Relaxed structures: Sb3Ni on amorphous ZrO2

The learned potential PET-MAD made the oxide and the electrode by melting and quenching. DFT then relaxed the atoms toward forces of 0.1 eV/Å.

A periodic stack of oxide and electrode (Ni13O84Sb37Zr42), relaxed in r2SCAN:
176
Lattice="10.5 0 0 0 10.5 0 0 0 27.5665" pbc="T T T"
Zr 3.46 3 0.071
Zr 1.174 6.429 0.277
Zr 9.487 9.814 0.571
O 8.129 8.13 0.682
Zr 10.101 2.82 0.782
Zr 6.847 1.511 0.955
O 0.576 4.675 1.052
O 0.307 8.208 1.138
O 0.319 0.855 1.2
O 3.626 0.922 1.202
O 5.308 3.174 1.191
O 5.149 8.625 1.226
O 8.047 3.272 1.346
O 7.798 10.349 1.723
Zr 6.779 4.883 1.766
O 4.924 6.082 1.777
O 2.627 3.055 2.02
O 2.19 6.514 2.138
O 2.647 9.228 2.127
Zr 1.98 0.654 2.415
Zr 7.148 8.46 2.36
Zr 3.939 7.672 2.688
O 7.665 6.415 2.772
O 10.429 2.983 2.881
O 6.044 1.367 2.982
Zr 1.397 4.536 3.087
Zr 0.87 8.066 3.14
Zr 4.455 2.819 3.232
O 0.086 6.165 3.5
O 8.911 8.554 3.472
O 6.019 4.235 3.601
O 0.661 10.084 3.643
O 5.591 8.22 3.849
O 3.03 1.326 4.032
O 3.285 4.477 4.043
O 8.731 1.095 4.115
O 2.609 7.805 4.324
Zr 8.894 6.659 4.519
Zr 9.651 2.859 4.835
O 8.654 4.666 4.802
Zr 6.746 1.067 4.912
O 0.949 3.886 5.016
Zr 9.692 10.076 5.124
O 5.057 2.426 5.229
O 0.006 8.087 5.38
Zr 6.525 4.409 5.544
O 7.095 6.62 5.616
O 7.7 9.722 5.66
O 7.607 2.647 5.842
O 5.231 10.359 5.766
Zr 5.959 8.347 5.926
Zr 3.482 0.884 5.969
Zr 2.905 4.411 6.048
O 10.375 1.293 6.137
Zr 2.229 7.938 6.272
O 4.83 4.848 6.443
O 2.201 9.986 6.432
O 4.2 7.898 6.606
O 1.988 5.994 6.7
O 2.565 2.529 6.876
Sb 0.763 2.229 8.001
Sb 8.342 4.943 8.367
Sb 7.545 0.423 9.102
Sb 0.087 7.752 9.101
Sb 6.741 7.938 9.081
Sb 4.243 0.633 9.169
Sb 6.118 3.113 9.435
Sb 3.815 5.671 9.482
Ni 6.349 5.559 9.978
Ni 2.107 1.51 10.13
Sb 10.437 0.183 10.154
Ni 8.641 6.729 10.168
Ni 4.812 7.605 10.777
Sb 1.675 3.88 11.078
Sb 8.869 4.368 11.139
Sb 2.301 8.009 11.061
Ni 0.287 6.244 11.421
Ni 3.56 10.241 11.42
Sb 7.739 1.055 11.877
Sb 4.03 2.176 11.987
Ni 6.479 3.308 12
Ni 2.92 5.84 12.139
Sb 9.284 8.18 12.123
Sb 5.774 9.38 12.234
Sb 5.394 5.63 12.306
Ni 1.18 7.549 13.443
Ni 2.453 3.658 13.594
Sb 2.431 9.768 13.689
Sb 0.282 5.169 13.826
Sb 6.96 3.472 14.546
Sb 3.068 6.011 14.657
Sb 6.584 6.528 14.934
Sb 1.349 1.696 14.958
Sb 5.661 9.531 15.124
Sb 8.354 0.316 15.244
Sb 4.219 2.673 15.244
Sb 10.162 8.274 15.334
Ni 3.508 0.202 15.779
Ni 7.819 8.227 16.464
Sb 2.047 9.184 17.23
Sb 9.639 4.236 17.317
Ni 1.996 1.282 17.457
Sb 7.759 0.035 18.024
Sb 3.782 3.242 18.017
Sb 6.56 6.714 18.147
Sb 9.389 7.074 18.179
Sb 4.317 0.359 18.287
Sb 6.953 3.63 18.369
Sb 0.133 0.147 18.866
Sb 0.946 2.978 19.009
O 6.729 3.871 20.427
O 4.732 5.982 20.874
O 5.593 0.868 21.119
O 8.523 5.951 21.175
O 3.565 2.723 21.287
Zr 6.665 6.91 21.333
O 1.189 7.842 21.288
O 1.941 5.425 21.436
O 7.136 8.806 21.358
O 8.274 1.876 21.53
Zr -0.001 6.208 21.639
Zr 5.052 4.032 21.668
O 10.341 4.065 21.831
Zr 0.944 9.837 21.834
Zr 8.319 3.783 21.933
Zr 3.224 7.113 21.887
O 3.112 9.37 21.861
O 1.617 1.229 22.001
Zr 7.221 0.259 22.058
Zr 3.866 0.739 22.103
Zr 1.846 3.483 22.279
O 9.469 9.856 22.294
O 6.612 5.17 22.727
O 5.182 7.582 22.712
O 3.627 4.59 23.075
O 5.805 2.881 23.36
O 10.222 6.466 23.528
O 5.51 10.486 23.55
O 2.836 7.055 23.833
O 3.31 1.518 23.947
O 0.974 9.37 23.948
O 8.658 3.665 23.974
O 7.891 0.678 24.152
O 1.364 3.92 24.286
Zr 9.364 9.745 24.304
O 7.695 8.439 24.44
Zr 5.629 8.544 24.368
Zr 6.334 4.548 24.709
O 10.334 1.028 24.988
Zr 5.226 1.605 25.034
Zr 3.032 5.095 24.957
Zr 9.995 5.192 25.104
O 7.93 5.747 25.141
O 4.962 6.035 25.217
Zr 2.137 8.339 25.289
O 3.938 9.278 25.272
Zr 1.811 1.26 25.437
Zr 8.67 2.175 25.394
O 4.355 3.534 25.583
O 1.441 6.305 25.747
O 6.766 2.805 25.861
O 9.461 9.064 26.271
O 3.709 1.304 26.386
O 9.71 3.596 26.425
Zr 7.998 7.393 26.37
O 5.984 8.061 26.367
O 1.865 10.058 26.52
O 9.777 6.361 26.79
O 5.869 0.491 27.04
O 1.559 2.541 26.976
O 3.209 5.1 27.223
O 3.05 7.793 27.219
Zr 4.846 6.609 27.339
O 8.703 1.266 27.35
O 6.726 5.753 27.491
Zr 3.983 9.899 27.465

A periodic stack of oxide and electrode (Ni13O84Sb37Zr42), relaxed in r2SCAN:
176
Lattice="10.5 0 0 0 10.5 0 0 0 27.8139" pbc="T T T"
Zr 7.004 5.627 0.154
Zr 7.13 1.117 0.435
O 5.885 9.869 0.4
Zr 2.008 3.11 0.476
Zr 9.402 3.43 0.644
O 2.934 1.274 0.675
O 0.613 4.773 0.979
O 3.026 6.556 1.242
O 0.207 7.369 1.399
Zr 9.14 8.925 1.419
O 0.311 2.197 1.481
O 8.671 5.251 1.638
O 7.787 2.857 1.665
Zr 2.102 8.551 1.748
O 3.402 3.5 1.937
O 5.929 5.178 1.931
O 5.783 1.317 2.078
O 0.471 9.795 2.07
O 8.51 0.29 2.288
O 3.534 9.896 2.457
Zr 3.868 1.488 2.586
Zr 3.901 5.415 2.678
O 8.109 7.9 2.701
Zr 0.072 5.818 2.832
Zr 10.472 0.976 3.141
Zr 7.434 4.47 3.175
O 1.948 1.573 3.594
O 2.376 7.905 3.623
O 1.808 5.095 3.665
O 4.759 6.947 3.719
O 6.099 9.676 3.727
Zr 7.146 0.989 3.808
O 6.295 3.043 3.941
O 9.012 2.06 4.101
O 9.365 4.742 4.065
Zr 4.249 8.975 4.243
O 10.394 7.158 4.397
Zr 7.312 8.204 4.535
O 4.298 1.054 4.591
O 4.167 4.445 4.601
O 7.16 5.966 4.713
O 8.323 9.947 4.876
O 0.374 0.14 5.091
Zr 2.283 1.024 5.512
Zr 2.135 4.342 5.575
Zr 1.596 7.56 5.556
O 2.866 9.491 5.631
Zr 5.139 6.087 5.7
O 5.572 8.109 5.748
O 7.039 1.679 5.837
O 0.781 2.777 5.803
Zr 5.304 2.829 5.752
Zr 9.21 5.859 5.845
Zr 9.219 2.392 6.129
O 3.141 6.314 6.124
O 0.71 5.638 6.298
O 8.48 7.751 6.285
O 3.269 2.679 6.352
Zr 9.582 9.634 6.435
O 5.734 4.459 6.714
O 8.77 4.18 6.801
O 0.632 8.514 6.966
O 9.364 0.861 7.382
Sb 2.153 0.084 8.828
Sb 6.044 7.034 8.826
Sb 6.27 1.591 8.874
Sb 3.443 4.637 9.314
Sb 3.508 8.152 9.621
Sb 7.464 9.462 9.559
Sb 10.255 7.031 9.92
Sb 3.784 1.871 10.348
Sb 0.665 4.264 10.266
Ni 2.116 6.33 10.626
Sb 7.535 3.117 11.009
Sb 5.614 5.513 11.253
Ni 5.909 1.127 11.457
Sb 1.089 9.895 11.549
Sb 8.878 0.461 11.888
Sb 8.173 7.097 12.071
Ni 6.997 9.385 12.068
Sb 4.474 9.573 12.062
Ni 0.496 7.469 12.378
Ni 1.737 4.751 12.578
Sb 1.729 2.208 12.763
Sb 2.904 6.965 12.991
Sb 9.97 5.077 13.469
Sb 6.404 1.817 13.856
Ni 8.246 0.119 14.358
Sb 10.196 8.716 14.434
Sb 6.75 8.601 14.461
Sb 9.876 2.047 14.61
Sb 3.545 4.307 14.682
Ni 8.399 6.635 14.674
Sb 3.614 1.225 14.769
Sb 6.78 4.7 15.158
Ni 9.223 4.328 15.812
Sb 3.983 7.452 15.986
Ni 10.161 0.059 16.112
Sb 1.15 4.76 16.297
Ni 6.464 7.049 16.29
Ni 8.59 8.555 16.304
Ni 0.516 2.411 16.856
Ni 4.9 5.08 16.912
Sb 1.87 0.247 17.178
Sb 7.601 0.279 17.155
Sb 4.683 2.519 17.448
Sb 8.755 6.419 17.53
Sb 8.782 2.896 17.933
Sb 2.831 6.155 18.308
Sb 9.827 9.418 18.358
Sb 2.128 2.979 18.656
Sb 5.9 6.833 18.656
Sb 6.309 3.978 19.125
O 4.631 9.373 20.724
O 8.14 8.644 20.796
O 0.704 4.957 20.908
O 1.501 8.063 21.339
O 5.729 2.568 21.505
O 8.431 3.538 21.55
O 3.347 4.353 21.493
Zr 2.245 5.996 21.621
Zr 9.926 8.527 21.642
Zr 6.364 8.892 21.668
Zr 3.187 9.209 22.042
O 9.935 10.44 22.135
Zr 9.89 4.583 22.286
O 9.359 6.528 22.259
O 3.84 7.136 22.323
O 2.984 0.907 22.399
Zr 4.007 2.77 22.389
O 6.634 7.184 22.754
O 7.059 10.422 22.798
Zr 6.993 3.242 22.906
O 4.831 9.187 23.329
O 5.461 4.53 23.588
O 1.647 5.928 23.588
O 9.556 8.515 23.796
O 1.752 9.463 23.763
Zr 8.982 0.107 23.869
O 0.275 3.644 23.935
O 8.304 4.651 24.013
Zr 4.953 6.691 23.985
O 5.402 2.065 24.066
Zr 8.337 6.746 24.085
Zr 1.927 0.924 24.231
O 8.113 2.031 24.164
O 2.919 2.992 24.198
Zr 5.731 0.07 24.481
O 10.488 1.091 24.837
Zr 1.161 7.771 24.868
Zr 1.836 4.449 25.141
O 3.233 7.682 25.131
O 10.041 6.332 25.208
O 7.51 9.89 25.248
O 6.718 7.061 25.275
Zr 9.311 3.184 25.368
O 3.331 0.623 25.535
O 4.096 5.418 25.467
Zr 4.9 3.419 25.647
O 5.115 9.276 25.932
O 0.597 3.37 26.546
O 1.739 6.002 26.54
O 0.453 8.265 26.614
O 3.175 3.523 26.748
O 5.62 1.547 26.786
O 6.263 4.258 26.77
Zr 6.873 8.675 26.823
O 8.88 4.787 26.925
Zr 3.614 6.937 26.992
O 8.594 2.154 27.058
Zr 4.143 0.013 27.328
Zr 10.302 6.385 27.299
O 5.577 7.02 27.627
O 8.344 7.333 27.691
O 3.038 8.809 27.747
O 8.303 9.946 27.714

A periodic stack of oxide and electrode (Ni13O84Sb37Zr42), relaxed in r2SCAN:
176
Lattice="10.5 0 0 0 10.5 0 0 0 27.6826" pbc="T T T"
Zr 4.33 0.39 0.004
O 2.701 2.011 0.105
O 5.387 5.217 0.204
Zr 7.372 9.33 0.19
Zr 7.351 2.038 0.342
O 9.199 3.134 0.309
Zr 3.739 3.907 0.274
O 5.241 2.301 0.534
O 1.424 8.018 0.455
O 0.609 0.601 0.855
O 9.384 8.704 0.863
O 8.429 0.467 1.049
O 2.55 5.392 0.978
O 7.706 5.836 1.207
O 5.908 0.022 1.307
O 3.058 10.149 1.274
O 10.415 5.698 1.629
O 0.975 3.165 1.706
Zr 5.715 6.598 1.681
O 4.335 8.018 1.875
O 7.032 8.211 2.05
Zr 2.224 1.467 2.216
O 7.318 2.912 2.204
Zr 2.209 8.492 2.271
O 3.633 3.399 2.36
Zr 9.397 3.665 2.388
Zr 8.947 7.025 2.5
Zr 9.783 10.363 2.506
Zr 1.982 4.683 2.989
Zr 5.523 2.315 3.063
O 0.011 8.319 3.146
Zr 5.21 9.592 3.115
O 1.388 10.309 3.138
O 4.022 0.868 3.209
O 9.79 1.819 3.238
O 2.201 6.711 3.294
O 8.529 5.149 3.443
O 5.644 5.991 3.518
O 6.417 0.671 3.872
O 0.234 4.216 4.059
O 3.425 8.919 4.101
O 2.008 2.143 4.219
O 8.799 9.954 4.192
O 8.518 7.25 4.607
O 5.412 3.207 4.786
O 2.804 4.845 4.868
O 6.081 8.801 4.851
Zr 2.386 0.001 5.101
Zr 6.145 6.777 5.241
Zr 0.116 2.342 5.279
Zr 9.288 5.345 5.344
Zr 2.555 6.972 5.277
Zr 10.089 8.66 5.391
O 0.384 0.354 5.611
Zr 7.337 10.282 5.574
O 8.872 3.331 5.748
O 0.376 6.609 5.655
O 1.674 8.718 5.947
Zr 3.284 3.11 5.993
O 4.375 6.845 6.063
O 3.552 1.093 6.19
O 7.253 5.361 6.168
Zr 6.564 3.345 6.47
O 7.01 1.43 6.591
O 1.381 3.11 6.609
O 8.647 9.14 6.641
O 4.767 3.641 7.231
Sb 9.703 4.783 8.58
Sb 6.375 9.559 8.83
Sb 9.514 1.625 9.195
Sb 2.791 1.916 9.377
Sb 10.015 8.594 9.509
Sb 3.201 9.478 9.489
Sb 7.25 5.996 9.649
Ni 0.976 0.22 9.84
Sb 6.698 2.713 9.963
Sb 1.138 6.036 10.2
Ni 4.933 0.835 10.28
Ni 7.568 0.452 10.407
Ni 7.708 8.391 10.643
Ni 8.904 2.206 11.632
Sb 5.446 9.195 11.71
Ni 7.439 4.476 11.754
Sb 0.929 1.649 11.945
Sb 1.107 9.119 11.911
Sb 4.162 2.324 12.148
Sb 10.148 4.521 12.154
Sb 5.082 5.203 12.225
Ni 6.311 0.997 12.499
Sb 8.034 6.79 12.57
Sb 8.493 10.031 12.591
Sb 7.523 2.879 13.646
Sb 3.516 7.875 14.495
Sb 2.972 0.34 15.027
Sb 5.894 0.761 14.974
Sb 1.077 4.358 15.02
Sb 4.301 4.519 15.132
Sb 0.699 7.306 15.28
Sb 6.913 7.517 15.323
Ni 7.861 9.804 15.308
Sb 10.233 0.099 15.463
Ni 8.48 1.931 16.034
Ni 6.327 3.169 16.008
Sb 8.493 4.614 16.049
Ni 4.958 9.185 16.142
Ni 4.565 6.672 16.561
Ni 2.446 8.362 16.957
Sb 0.068 2.28 17.445
Sb 2.283 5.947 17.538
Sb 3.509 0.111 17.849
Sb 7.808 9.353 17.804
Sb 5.748 4.809 17.948
Sb 6.884 1.682 18.055
Sb 0.55 9.778 18.232
Sb 5.045 8.198 18.49
Sb 8.5 5.555 18.757
Sb 8.637 2.903 19.906
O 1.655 6.147 20.626
O 4.926 1.097 21.022
O 2.596 9.512 21.023
O 4.185 4.315 21.096
O 9.985 8.242 21.327
O 7.193 3.53 21.386
O 6.631 9.257 21.371
Zr 4.604 9.674 21.422
Zr 3.238 5.903 21.799
Zr 0.863 9.832 21.781
O 0.844 1.348 21.857
Zr 5.233 2.856 21.864
Zr 0.273 6.404 21.994
O 9.707 4.595 22.072
O 4.528 7.451 22.072
O 7.029 6.435 22.262
Zr 8.1 8.434 22.277
Zr 0.313 2.958 22.828
O 1.609 4.657 22.952
Zr 7.875 4.773 22.968
O 1.747 7.303 23.048
O 9.127 10.006 23.212
O 4.229 10.138 23.384
O 4.025 2.404 23.531
O 9.265 6.848 23.491
O 6.202 3.766 23.609
O 4.017 5.462 23.74
O 1.547 9.866 23.652
Zr 5.55 6.756 23.776
O 9.149 2.584 23.877
O 6.661 0.978 24.033
O 7.013 8.448 24.154
Zr 2.752 0.864 24.345
O 1.525 2.51 24.494
Zr 8.628 0.74 24.694
Zr 2.563 4.431 24.817
O 4.376 8.019 24.841
O 7.217 5.801 24.875
Zr 2.265 8.124 24.852
Zr 5.611 9.784 24.934
Zr 5.66 2.56 25.086
Zr 8.786 7.459 25.376
O 4.384 0.938 25.647
O 2.278 6.254 25.743
O 0.346 7.927 25.781
O 4.11 3.708 25.923
O 2.245 9.924 26.032
O 10.257 1.021 26.085
O 8.815 9.439 26.067
O 7.044 0.693 26.435
O 7.039 3.385 26.382
O 9.444 5.846 26.547
O 1.377 4.128 26.643
O 7.281 7.445 26.872
O 5.377 9.304 26.869
Zr 7.443 5.322 26.992
Zr 0.23 9.613 27.042
Zr 0.551 2.416 27.371
Zr 0.891 6.125 27.453

A periodic stack of oxide and electrode (Ni13O84Sb37Zr42), relaxed in r2SCAN:
176
Lattice="10.5 0 0 0 10.5 0 0 0 27.482" pbc="T T T"
O 6.254 4.567 0.038
O 2.475 6.555 0.026
Zr 7.943 5.945 0.091
O 8.272 0.733 0.19
O 8.837 3.741 0.19
Zr 7.038 2.55 0.27
Zr 4.481 6.416 0.434
O 0.167 1.989 0.972
O 8.714 7.919 1.042
O 0.809 4.471 1.236
O 4.13 8.398 1.168
O 0.194 9.777 1.297
O 2.914 0.54 1.475
O 5.481 2.096 1.598
O 3.688 4.893 1.748
O 6.426 9.684 1.826
O 0.734 7.295 1.918
O 5.897 6.703 2.038
O 8.357 5.313 2.057
Zr 9.578 3.588 2.219
O 7.878 2.469 2.261
Zr 1.214 0.84 2.442
Zr 1.822 5.668 2.451
Zr 4.251 3.099 2.805
Zr 5.19 8.373 2.928
Zr 9.821 8.523 2.928
Zr 6.949 0.821 3.076
O 8.725 10.274 3.284
O 2.47 2.306 3.423
Zr 7.075 5.773 3.513
O 10.374 2.181 3.567
O 0.161 4.792 3.634
O 3.286 7.539 3.636
O 5.546 4.373 3.835
O 0.757 9.952 3.933
O 8.334 7.403 3.969
O 5.311 1.818 4.225
O 2.755 4.755 4.274
O 6.062 9.727 4.317
O 0.387 7.428 4.589
O 5.808 7.08 4.67
O 7.793 1.635 4.949
Zr 1.135 3.315 4.892
O 8.045 4.612 4.88
Zr 9.606 0.704 5.077
Zr 2.159 8.403 5.095
Zr 4.19 5.848 5.269
Zr 9.698 5.917 5.421
Zr 6.389 3.195 5.546
O 3.246 10.023 5.516
Zr 7.439 8.36 5.823
Zr 5.064 0.18 5.872
O 0.533 1.772 5.985
O 8.95 9.604 6.017
O 0.425 4.658 6.229
O 3.047 7.088 6.277
O 5.192 4.62 6.398
O 8.403 6.84 6.638
O 5.547 1.866 6.815
O 6.042 9.291 6.885
Sb 8.146 2.989 8.461
Sb 0.772 7.788 8.51
Sb 4.37 2.501 8.997
Sb 2.043 5.213 9.062
Sb 4.917 5.763 9.719
Sb 8.576 7.524 9.673
Sb 4.826 9.199 9.673
Sb 7.819 0.377 9.834
Ni 6.267 3.699 10.01
Sb 8.758 4.619 10.546
Sb 2.053 9.309 10.515
Ni 5.506 1.142 10.716
Ni 4.14 3.592 11.374
Sb 1.762 4.514 11.794
Sb 3.043 1.499 12.128
Sb 9.868 0.412 12.209
Sb 9.792 8.01 12.279
Ni 7.401 0.593 12.425
Sb 6.421 2.86 12.36
Sb 5.265 9.762 12.439
Sb 4.456 5.922 12.639
Sb 7.268 7.029 13.619
Sb 2.458 8.101 13.585
Ni 4.506 3.708 13.929
Sb 9.617 3.709 14.629
Sb 7.367 0.062 14.916
Sb 0.455 0.398 15.082
Sb 3.621 1.45 15.077
Sb 6.53 3.761 15.417
Sb 9.904 7.547 15.444
Ni 1.341 2.726 15.511
Sb 2.836 4.785 15.527
Ni 8.156 5.668 15.624
Ni 7.084 8.186 15.81
Ni 2.735 9.658 15.788
Sb 4.545 7.874 15.921
Ni 2.021 7.169 15.995
Ni 0.354 5.242 16.093
Ni 5.333 10.304 16.504
Ni 9.186 9.772 16.574
Sb 6.6 6.184 17.604
Sb 1.013 8.987 17.637
Sb 6.087 1.969 17.73
Sb 9.173 4.572 17.831
Sb 1.833 2.21 17.909
Sb 7.165 9.246 18.117
Sb 8.916 1.238 18.293
Sb 3.685 4.425 18.274
Sb 1.251 6.084 18.345
Sb 3.574 10.392 18.325
O 0.472 3.531 20.843
O 0.646 10.488 20.757
O 7.581 2.863 20.864
O 7.806 6.307 20.948
O 3.037 1.985 20.998
O 5.893 0.487 21.112
O 3.013 8.244 21.255
O 5.489 8.206 21.339
Zr 7.77 0.945 21.412
O 5.222 4.81 21.522
O 0.263 7.077 21.475
Zr 1.048 1.814 21.601
Zr 7.254 4.538 21.741
O 2.705 5.209 21.757
Zr 1.102 8.893 21.763
Zr 4.376 9.93 21.859
Zr 0.656 5.201 21.958
Zr 4.161 6.668 22.064
Zr 7.364 7.788 22.056
O 8.457 9.513 22.057
Zr 3.83 3.352 22.193
O 9.58 1.679 22.525
O 9.127 4.727 22.89
O 2.546 10.174 22.854
O 1.931 2.787 23.235
O 5.969 6.752 23.362
O 7.358 0.916 23.519
O 4.526 1.841 23.456
O 6.827 3.719 23.562
O 0.398 9.297 23.699
O 5.113 9.556 23.733
O 3.337 7.371 23.805
O 8.552 7.591 23.836
O 0.94 5.577 23.952
Zr 8.657 2.632 24.097
O 3.935 4.376 24.126
Zr 8.93 9.749 24.166
Zr 9.465 5.928 24.63
Zr 2.388 9.229 24.708
Zr 5.693 0.876 24.894
Zr 2.904 2.505 25.036
Zr 5.62 7.892 25.046
O 9.453 0.958 25.165
O 9.821 3.832 25.217
Zr 5.809 4.288 25.264
Zr 2.562 6.004 25.276
O 7.101 9.425 25.31
O 3.445 0.472 25.459
O 7.611 5.518 25.518
O 1.265 7.565 25.48
O 7.16 2.436 25.688
O 4.666 6.004 25.89
O 4.753 2.667 25.991
O 3.945 8.491 26.017
O 1.206 1.865 26.126
O 2.171 4.193 26.11
O 9.487 9.128 26.345
O 9.876 6.178 26.722
O 1.619 9.692 26.703
O 5.64 0.172 26.925
Zr 0.399 3.583 26.892
Zr 10.359 0.468 26.96
O 6.458 7.493 27.017
Zr 0.494 7.909 27.393
Zr 3.763 10.083 27.437
Zr 7.499 9.368 27.463

A periodic stack of oxide and electrode (Ni13O84Sb37Zr42), relaxed in r2SCAN:
176
Lattice="10.5 0 0 0 10.5 0 0 0 27.2997" pbc="T T T"
Zr 2.919 7.448 0.118
Zr 10.326 10.416 0.247
Zr 2.904 2.558 0.329
Zr 8.17 2.731 0.458
O 1.479 9.143 0.519
Zr 10.445 5.471 0.777
O 6.581 9.857 0.998
O 4.02 1.02 1.088
O 1.36 1.232 1.055
O 3.941 8.84 1.123
O 1.55 3.822 1.341
O 4.306 6.298 1.326
O 1.63 6.442 1.345
O 6.598 4.484 1.538
O 4.135 3.695 1.626
O 6.825 7.287 1.621
O 6.758 1.854 1.658
O 9.382 3.965 1.684
O 9.2 9.175 1.669
O 9.318 1.262 1.77
Zr 2.581 10.245 2.035
O 9.612 6.503 2.334
Zr 7.717 0.034 2.526
Zr 0.341 2.48 2.625
Zr 2.916 5.112 2.568
Zr 5.052 7.99 2.637
Zr 7.703 5.844 2.765
Zr 5.842 3.032 3.02
O 1.362 9.066 3.305
Zr 9.997 8.219 3.427
O 1.784 1.327 3.502
O 3.454 6.946 3.61
O 6.416 9.224 3.623
O 3.881 9.642 3.591
O 1.294 4.521 3.796
O 6.037 6.602 3.88
O 6.928 1.273 4.102
O 4.509 1.9 4.103
O 7.221 4.207 4.101
O 4.208 4.457 4.146
O 8.911 9.77 4.25
O 9.959 2.044 4.425
O 8.478 7.098 4.375
O 0.713 7.232 4.949
Zr 2.535 8.336 4.941
Zr 5.195 0.106 5.03
Zr 7.08 8.153 5.322
Zr 1.162 1.237 5.511
Zr 4.754 6.081 5.461
Zr 1 5.307 5.595
O 4.819 8.294 5.586
Zr 8.459 0.98 5.669
Zr 4.029 2.958 5.806
O 2.295 10.097 5.819
O 9.616 4.923 6.048
O 2.021 3.033 6.106
Zr 7.683 4.505 6.114
O 2.829 6.303 6.121
O 6.955 10.047 6.144
O 6.708 6.425 6.368
O 7.72 2.614 6.522
O 5.298 4.328 6.488
O 10.162 0.598 6.616
O 4.613 1.241 6.558
Sb 8.897 8.228 8.676
Sb 1.072 5.201 9.095
Sb 6.214 7.137 9.101
Sb 8.498 0.851 9.259
Sb 8.139 4.662 9.394
Sb 2.866 7.904 9.496
Sb 4.043 1.603 9.637
Sb 3.789 4.654 9.941
Ni 0.428 7.51 9.916
Sb 6.626 2.377 10.726
Sb 0.012 2.627 10.665
Ni 8.209 6.783 10.799
Sb 1.134 9.907 10.75
Ni 9.022 9.455 10.947
Ni 10.072 5.095 11.279
Sb 6.455 8.39 11.627
Sb 2.897 2.267 12.188
Sb 10.187 7.5 12.211
Sb 3.699 7.148 12.318
Ni 3.424 4.701 12.415
Sb 9.1 0.688 12.946
Sb 7.889 5.189 12.859
Ni 9.612 3.17 12.956
Ni 7.152 2.512 13.185
Sb 1.127 4.622 13.464
Sb 5.954 0.297 13.776
Sb 1.869 10.273 13.785
Sb 5.08 3.653 13.997
Ni 3.728 1.318 14.499
Ni 3.993 5.778 14.701
Sb 5.942 7.336 14.939
Sb 9.382 8.088 14.932
Sb 1.825 7.137 15.035
Ni 10.172 0.009 15.191
Sb 8.479 3.476 15.262
Ni 8.125 6.041 15.375
Ni 6.203 2.028 15.691
Sb 2.248 2.905 15.805
Sb 7.83 0.18 16.252
Ni 4.483 3.829 16.51
Sb 4.282 0.36 16.805
Sb 10.229 6.003 17.023
Sb 1.208 9.87 17.137
Sb 10.369 1.879 17.209
Sb 3.879 6.146 17.213
Sb 6.84 6.268 17.593
Sb 6.498 3.092 17.988
Sb 7.483 9.002 18.5
Sb 3.791 2.489 18.599
Sb 10.192 8.216 18.91
O 2.502 10.468 20.58
O 7.57 6.684 20.794
O 0.437 5.991 21.107
O 3.325 6.979 21.101
O 5.374 9.447 21.173
O 2.131 3.73 21.285
O 7.587 0.212 21.44
O 5.198 4.647 21.37
O 0.063 2.106 21.454
O 8.56 3.857 21.499
Zr 3.438 8.888 21.494
Zr 2.076 1.598 21.572
Zr 7.213 8.44 21.662
Zr 0.009 4.287 21.975
Zr 3.376 5.131 21.976
Zr 6.966 5.191 21.975
Zr 8.64 1.742 22.133
O 4.001 1.608 22.392
O 9.127 8.392 22.473
Zr 5.75 0.478 22.599
Zr 0.373 7.307 22.615
O 6.733 2.32 22.706
O 1.742 8.862 22.687
O 6.035 7.077 22.823
O 9.661 5.72 23.411
O 2.009 6.066 23.385
O 4.154 9.376 23.463
O 9.509 0.522 23.566
O 1.864 1.056 23.607
O 6.859 9.451 23.578
O 0.806 3.562 23.727
O 3.617 4.068 23.87
O 7.031 4.85 24.013
O 8.829 2.782 24.159
Zr 3.577 2.059 24.44
Zr 9.081 9.243 24.434
O 5.479 1.275 24.578
Zr 5.48 8.013 24.553
O 0.269 8.145 24.614
Zr 2.149 9.508 24.631
Zr 6.912 2.879 24.73
Zr 0.116 1.916 24.822
Zr 1.941 4.85 24.973
O 7.816 7.562 25.03
Zr 8.631 5.682 25.212
O 3.236 8.003 25.486
O 0.597 0.009 25.607
O 3.433 0.46 25.828
O 2.004 2.806 25.777
O 0.138 5.125 26.036
O 5.921 9.261 26.049
O 5.753 6.618 26.243
O 7.143 1.581 26.377
O 4.704 3.019 26.386
O 7.571 4.17 26.363
O 8.764 9.598 26.438
O 3.182 5.379 26.538
O 9.787 1.975 26.682
Zr 5.418 0.544 26.829
O 8.828 6.521 27.154
Zr 7.446 8.181 27.176
Zr 5.231 4.966 27.252
